Relaxed surfaces of Fe7Ti2SiAl2 (Immm)

Miller indices refer to the conventional cell with roughly a = 4.0 Å, b = 12.1 Å, c = 5.7 Å. A slab's termination, or an adsorbate's site, needn't be the most stable one. Unless it was free, the lattice is the bulk crystal's, which may come from another functional.

A (100) slab (16 Al, 56 Fe, 8 Si and 16 Ti atoms, net moment 21.1 μB), relaxed in r2SCAN:
96
Lattice="5.7475 0 0 0 12.0383 0 0 0 28.9502" pbc="T T F"
Al 0 2.067 7.261
Fe 1.422 4.128 7.301
Fe 4.325 4.128 7.301
Fe 1.422 7.91 7.301
Fe 4.325 7.91 7.301
Al 0 9.972 7.261
Ti 2.874 1.976 7.358
Ti 2.874 10.062 7.358
Si 0 6.019 7.492
Fe 2.874 6.019 7.489
Fe 1.321 0 7.591
Fe 4.427 0 7.591
Fe 1.438 1.932 9.375
Fe 4.309 1.932 9.375
Ti 0 3.995 9.433
Al 2.874 3.982 9.426
Fe 1.455 6.019 9.435
Fe 4.292 6.019 9.435
Ti 0 8.043 9.433
Al 2.874 8.056 9.426
Fe 1.438 10.107 9.375
Fe 4.309 10.107 9.375
Si 2.874 0 9.498
Fe 0 0 9.602
Fe 1.443 4.078 11.444
Fe 4.304 4.078 11.444
Si 0 6.019 11.446
Fe 2.874 6.019 11.389
Fe 1.443 7.961 11.444
Fe 4.304 7.961 11.444
Fe 1.423 0 11.51
Fe 4.325 0 11.51
Al 0 2.03 11.453
Ti 2.874 2.026 11.452
Al 0 10.008 11.453
Ti 2.874 10.012 11.452
Fe 1.462 6.019 13.429
Fe 4.285 6.019 13.429
Fe 0 0 13.543
Si 2.874 0 13.484
Fe 1.425 1.936 13.466
Fe 4.322 1.936 13.466
Ti 0 4.007 13.472
Al 2.874 3.989 13.464
Ti 0 8.032 13.472
Al 2.874 8.049 13.464
Fe 1.425 10.102 13.466
Fe 4.322 10.102 13.466
Fe 2.874 6.019 15.408
Fe 1.411 0 15.521
Fe 4.336 0 15.521
Al 0 2.03 15.486
Ti 2.874 2.013 15.478
Fe 1.448 4.083 15.484
Fe 4.299 4.083 15.484
Si 0 6.019 15.466
Fe 1.448 7.955 15.484
Fe 4.299 7.955 15.484
Al 0 10.008 15.486
Ti 2.874 10.026 15.478
Fe 1.451 6.019 17.44
Fe 4.297 6.019 17.44
Si 2.874 0 17.504
Fe 1.43 1.941 17.506
Fe 4.317 1.941 17.506
Ti 0 3.993 17.498
Al 2.874 3.989 17.497
Ti 0 8.045 17.498
Al 2.874 8.05 17.497
Fe 1.43 10.097 17.506
Fe 4.317 10.097 17.506
Fe 0 0 17.561
Fe 2.874 6.019 19.348
Fe 1.418 0 19.515
Fe 4.329 0 19.515
Al 0 2.037 19.524
Ti 2.874 2.024 19.517
Si 0 6.019 19.452
Al 0 10.001 19.524
Ti 2.874 10.015 19.517
Fe 1.435 4.087 19.575
Fe 4.312 4.087 19.575
Fe 1.435 7.951 19.575
Fe 4.312 7.951 19.575
Fe 1.553 6.019 21.359
Fe 4.195 6.019 21.359
Fe 0 0 21.461
Si 2.874 0 21.458
Fe 1.452 1.891 21.649
Fe 4.296 1.891 21.649
Ti 0 4.043 21.592
Ti 0 7.996 21.592
Fe 1.452 10.147 21.649
Fe 4.296 10.147 21.649
Al 2.874 3.953 21.689
Al 2.874 8.086 21.689

A (100) slab (16 Al, 56 Fe, 8 Si and 16 Ti atoms), relaxed in r2SCAN:
96
Lattice="5.7475 0 0 0 12.0383 0 0 0 28.8787" pbc="T T F"
Al 2.874 3.924 7.102
Al 2.874 8.114 7.102
Fe 1.417 1.903 7.225
Fe 4.331 1.903 7.225
Ti 0 4.036 7.203
Ti 0 8.003 7.203
Fe 1.417 10.135 7.225
Fe 4.331 10.135 7.225
Si 2.874 0 7.417
Fe 0 0 7.564
Fe 1.613 6.019 7.595
Fe 4.135 6.019 7.595
Ti 2.874 2.028 9.341
Fe 1.436 4.112 9.266
Fe 4.312 4.112 9.266
Fe 1.436 7.927 9.266
Fe 4.312 7.927 9.266
Ti 2.874 10.01 9.341
Al 0 2.049 9.374
Al 0 9.989 9.374
Fe 1.43 0 9.459
Fe 4.317 0 9.459
Si 0 6.019 9.506
Fe 2.874 6.019 9.583
Si 2.874 0 11.424
Fe 1.43 1.949 11.386
Fe 4.317 1.949 11.386
Ti 0 4.014 11.445
Al 2.874 4.001 11.415
Ti 0 8.024 11.445
Al 2.874 8.037 11.415
Fe 1.43 10.089 11.386
Fe 4.317 10.089 11.386
Fe 0 0 11.471
Fe 1.427 6.019 11.465
Fe 4.321 6.019 11.465
Fe 1.417 0 13.447
Fe 4.331 0 13.447
Al 0 2.029 13.422
Ti 2.874 2.018 13.416
Fe 1.447 4.082 13.441
Fe 4.301 4.082 13.441
Si 0 6.019 13.443
Fe 2.874 6.019 13.404
Fe 1.447 7.956 13.441
Fe 4.301 7.956 13.441
Al 0 10.009 13.422
Ti 2.874 10.02 13.416
Si 2.874 0 15.436
Fe 1.427 1.937 15.438
Fe 4.32 1.937 15.438
Fe 1.457 6.019 15.432
Fe 4.29 6.019 15.432
Fe 1.427 10.101 15.438
Fe 4.32 10.101 15.438
Fe 0 0 15.473
Ti 0 4.001 15.463
Al 2.874 3.99 15.457
Ti 0 8.037 15.463
Al 2.874 8.048 15.457
Fe 1.448 0 17.412
Fe 4.299 0 17.412
Ti 2.874 2.004 17.434
Fe 2.874 6.019 17.408
Ti 2.874 10.034 17.434
Al 0 2.017 17.465
Fe 1.443 4.07 17.493
Fe 4.304 4.07 17.493
Si 0 6.019 17.454
Fe 1.443 7.968 17.493
Fe 4.304 7.968 17.493
Al 0 10.021 17.465
Fe 0 0 19.293
Si 2.874 0 19.371
Fe 1.444 6.019 19.42
Fe 4.304 6.019 19.42
Ti 0 3.991 19.538
Al 2.874 3.97 19.505
Ti 0 8.047 19.538
Al 2.874 8.069 19.505
Fe 1.437 1.907 19.612
Fe 4.31 1.907 19.612
Fe 1.437 10.131 19.612
Fe 4.31 10.131 19.612
Fe 1.259 0 21.282
Fe 4.489 0 21.282
Fe 2.874 6.019 21.315
Si 0 6.019 21.46
Ti 2.874 1.982 21.675
Fe 1.458 4.116 21.655
Fe 4.29 4.116 21.655
Fe 1.458 7.922 21.655
Fe 4.29 7.922 21.655
Ti 2.874 10.056 21.675
Al 0 2.096 21.779
Al 0 9.942 21.779

A (010) slab (8 Al, 28 Fe, 4 Si and 8 Ti atoms), relaxed in r2SCAN:
48
Lattice="5.7475 0 0 0 8.0637 0 0 0 24.7884" pbc="T T F"
Al 0 2.251 7.007
Al 0 6.283 7.007
Ti 2.874 2.143 7.215
Ti 2.874 6.174 7.215
Fe 1.323 0.236 7.531
Fe 4.425 0.236 7.531
Fe 1.323 4.268 7.531
Fe 4.425 4.268 7.531
Fe 1.42 2.05 9.241
Fe 4.328 2.05 9.241
Fe 1.42 6.082 9.241
Fe 4.328 6.082 9.241
Si 2.874 0.019 9.42
Si 2.874 4.05 9.42
Fe 0 0.054 9.468
Fe 0 4.086 9.468
Al 0 2.008 11.374
Ti 2.874 2.008 11.402
Fe 1.448 4.024 11.35
Fe 4.299 4.024 11.35
Al 0 6.04 11.374
Ti 2.874 6.04 11.402
Fe 1.448 8.056 11.35
Fe 4.299 8.056 11.35
Ti 0 0.008 13.387
Al 2.874 0.008 13.414
Fe 1.425 2.024 13.438
Fe 4.322 2.024 13.438
Ti 0 4.04 13.387
Al 2.874 4.04 13.414
Fe 1.425 6.056 13.438
Fe 4.322 6.056 13.438
Fe 2.874 1.962 15.321
Fe 2.874 5.993 15.321
Si 0 1.997 15.368
Si 0 6.029 15.368
Fe 1.454 3.998 15.548
Fe 4.293 3.998 15.548
Fe 1.454 8.03 15.548
Fe 4.293 8.03 15.548
Fe 1.551 1.78 17.258
Fe 4.197 1.78 17.258
Fe 1.551 5.812 17.258
Fe 4.197 5.812 17.258
Ti 0 3.905 17.574
Ti 0 7.937 17.574
Al 2.874 3.797 17.781
Al 2.874 7.829 17.781

A (011) slab (16 Al, 56 Fe, 8 Si and 16 Ti atoms), relaxed in r2SCAN:
96
Lattice="8.0637 0 0 0 13.3399 0 0 0 25.0734" pbc="T T F"
Si 3.982 9.899 7.425
Si 8.014 9.899 7.425
Fe 1.86 2.627 7.491
Fe 5.891 2.627 7.491
Fe 0.114 7.564 7.61
Fe 4.146 7.564 7.61
Ti 0.069 4.765 8.064
Ti 4.101 4.765 8.064
Ti 2.039 11.631 8.228
Ti 6.07 11.631 8.228
Fe 1.963 9.095 8.432
Fe 5.995 9.095 8.432
Fe 3.961 2.43 8.666
Fe 7.992 2.43 8.666
Al 2.075 6.611 8.859
Al 6.107 6.611 8.859
Al 0.017 0.056 9.121
Al 4.049 0.056 9.121
Fe 2.014 4.128 9.326
Fe 6.045 4.128 9.326
Fe 0.005 10.939 9.457
Fe 4.037 10.939 9.457
Fe 0.059 8.449 9.83
Fe 4.091 8.449 9.83
Fe 1.929 1.723 9.919
Fe 5.961 1.723 9.919
Fe 0.016 6.057 10.197
Fe 4.047 6.057 10.197
Fe 2.038 12.714 10.402
Fe 6.07 12.714 10.402
Al 0.004 3.599 10.808
Al 4.036 3.599 10.808
Al 2.02 10.259 10.775
Al 6.052 10.259 10.775
Fe 2.031 7.801 11.087
Fe 6.062 7.801 11.087
Fe 4.014 1.144 11.301
Fe 8.046 1.144 11.301
Ti 1.984 5.362 11.584
Ti 6.016 5.362 11.584
Ti 0.028 12.029 11.741
Ti 4.06 12.029 11.741
Fe 4.018 9.549 12.031
Fe 8.05 9.549 12.031
Fe 2.009 2.827 12.056
Fe 6.041 2.827 12.056
Si 4 7.179 12.443
Si 8.032 7.179 12.443
Si 2.048 0.449 12.631
Si 6.079 0.449 12.631
Fe 0.007 4.801 13.018
Fe 4.039 4.801 13.018
Fe 2.03 11.419 13.042
Fe 6.062 11.419 13.042
Ti 1.988 8.939 13.332
Ti 6.02 8.939 13.332
Ti 0.032 2.266 13.49
Ti 4.064 2.266 13.49
Fe 2.034 6.484 13.772
Fe 6.066 6.484 13.772
Fe 4.017 13.167 13.986
Fe 8.049 13.167 13.986
Al 2.012 4.029 14.266
Al 6.044 4.029 14.266
Al 4.028 10.71 14.299
Al 8.06 10.71 14.299
Fe 4.009 8.255 14.672
Fe 8.041 8.255 14.672
Fe 2 1.571 14.876
Fe 6.032 1.571 14.876
Fe 0.087 5.906 15.155
Fe 4.119 5.906 15.155
Fe 1.957 12.519 15.243
Fe 5.989 12.519 15.243
Fe 2.011 10.029 15.616
Fe 6.043 10.029 15.616
Fe 0.002 3.5 15.747
Fe 4.034 3.5 15.747
Al 1.999 7.572 15.952
Al 6.031 7.572 15.952
Al 3.973 1.018 16.214
Al 8.004 1.018 16.214
Fe 2.087 5.199 16.407
Fe 6.119 5.199 16.407
Fe 0.053 11.873 16.641
Fe 4.085 11.873 16.641
Ti 4.009 9.337 16.845
Ti 8.041 9.337 16.845
Ti 1.947 2.864 17.009
Ti 5.979 2.864 17.009
Fe 1.902 0.065 17.463
Fe 5.934 0.065 17.463
Fe 0.156 5.001 17.582
Fe 4.188 5.001 17.582
Si 2.066 11.069 17.648
Si 6.098 11.069 17.648

A (001) slab (16 Al, 56 Fe, 8 Si and 16 Ti atoms), relaxed in r2SCAN with the first 48 atoms held:
96
Lattice="8.0637 0 0 0 12.0383 0 0 0 24.7851" pbc="T T F"
Fe 0.069 0 10.224
Fe 4.101 0 10.224
Al 2.018 2.035 10.224
Al 6.05 2.035 10.224
Ti 0.008 4.007 10.224
Ti 4.04 4.007 10.224
Si 2.023 6.019 10.224
Si 6.055 6.019 10.224
Ti 0.008 8.032 10.224
Ti 4.04 8.032 10.224
Al 2.018 10.004 10.224
Al 6.05 10.004 10.224
Fe 2.05 0 11.634
Fe 6.081 0 11.634
Fe 4.03 1.934 11.647
Fe 8.062 1.934 11.647
Fe 4.03 10.104 11.647
Fe 8.062 10.104 11.647
Fe 2.018 4.085 11.674
Fe 6.05 4.085 11.674
Fe 3.998 6.019 11.688
Fe 8.03 6.019 11.688
Fe 2.018 7.953 11.674
Fe 6.05 7.953 11.674
Si 4.025 0 13.098
Si 8.056 0 13.098
Ti 2.008 2.013 13.098
Ti 6.04 2.013 13.098
Al 4.03 3.984 13.098
Al 8.062 3.984 13.098
Fe 1.947 6.019 13.098
Fe 5.978 6.019 13.098
Al 4.03 8.054 13.098
Al 8.062 8.054 13.098
Ti 2.008 10.026 13.098
Ti 6.04 10.026 13.098
Fe 4.03 1.934 14.548
Fe 8.062 1.934 14.548
Fe 2.018 4.085 14.521
Fe 6.05 4.085 14.521
Fe 3.998 6.019 14.507
Fe 8.03 6.019 14.507
Fe 2.018 7.953 14.521
Fe 6.05 7.953 14.521
Fe 4.03 10.104 14.548
Fe 8.062 10.104 14.548
Fe 2.05 0 14.561
Fe 6.081 0 14.561
Ti 1.976 1.854 7.305
Ti 6.008 1.854 7.305
Ti 1.976 10.184 7.305
Ti 6.008 10.184 7.305
Si 4.016 0 7.415
Si 8.048 0 7.415
Al 4.029 4.041 7.37
Al 8.061 4.041 7.37
Fe 1.965 6.019 7.407
Fe 5.997 6.019 7.407
Al 4.029 7.997 7.37
Al 8.061 7.997 7.37
Fe 0.018 1.958 8.704
Fe 4.05 1.958 8.704
Fe 2.023 4.019 8.688
Fe 6.055 4.019 8.688
Fe 0.007 6.019 8.745
Fe 4.039 6.019 8.745
Fe 2.023 8.019 8.688
Fe 6.055 8.019 8.688
Fe 0.018 10.08 8.704
Fe 4.05 10.08 8.704
Fe 2.042 0 8.771
Fe 6.074 0 8.771
Si 2.047 6.019 15.947
Si 6.079 6.019 15.947
Al 2.06 2.039 16.004
Al 6.092 2.039 16.004
Ti 0.029 4.028 15.986
Ti 4.06 4.028 15.986
Ti 0.029 8.01 15.986
Ti 4.06 8.01 15.986
Al 2.06 9.999 16.004
Al 6.092 9.999 16.004
Fe 0.079 0 16.062
Fe 4.111 0 16.062
Fe 1.914 0 17.555
Fe 5.946 0 17.555
Fe 0.149 1.933 17.642
Fe 4.181 1.933 17.642
Fe 1.9 4.122 17.578
Fe 5.932 4.122 17.578
Fe 0.139 6.019 17.626
Fe 4.171 6.019 17.626
Fe 1.9 7.917 17.578
Fe 5.932 7.917 17.578
Fe 0.149 10.105 17.642
Fe 4.181 10.105 17.642
